Relaxed crystal structures

Ag2CdGeTe3Se (Cm), relaxed in r2SCAN+rVV10:
{"group": "Cm", "cell": {"a": 8.717, "b": 8.848, "c": 7.562, "beta": 124.41}, "sites": [["Ag", "4b", 0, 0.2339, 0], ["Cd", "2a", 0.5083, 0, 0.4773], ["Ge", "2a", 0.0191, 0, 0.4803], ["Te", "2a", 0.655, 0, 0.2221], ["Te", "4b", 0.1228, 0.234, 0.7319], ["Se", "2a", 0.1306, 0, 0.2537]]}

HgAu2GeTe3Se (Cm), relaxed in r2SCAN+rVV10:
{"group": "Cm", "cell": {"a": 8.921, "b": 8.769, "c": 7.415, "beta": 126.46}, "sites": [["Au", "4b", 0, 0.2279, 0], ["Hg", "2a", 0.6156, 0, 0.5], ["Ge", "2a", 0.057, 0, 0.456], ["Te", "2a", 0.6868, 0, 0.1822], ["Te", "4b", 0.1368, 0.2332, 0.7238], ["Se", "2a", 0.1827, 0, 0.2481]]}

Cu2HgGeTe3Se (Cm), relaxed in r2SCAN+rVV10:
{"group": "Cm", "cell": {"a": 8.559, "b": 8.58, "c": 7.207, "beta": 125.92}, "sites": [["Cu", "4b", 0, 0.2364, 0], ["Hg", "2a", 0.4948, 0, 0.4837], ["Ge", "2a", 0.007, 0, 0.4791], ["Te", "2a", 0.6275, 0, 0.2052], ["Te", "4b", 0.1351, 0.2349, 0.7648], ["Se", "2a", 0.1006, 0, 0.2195]]}
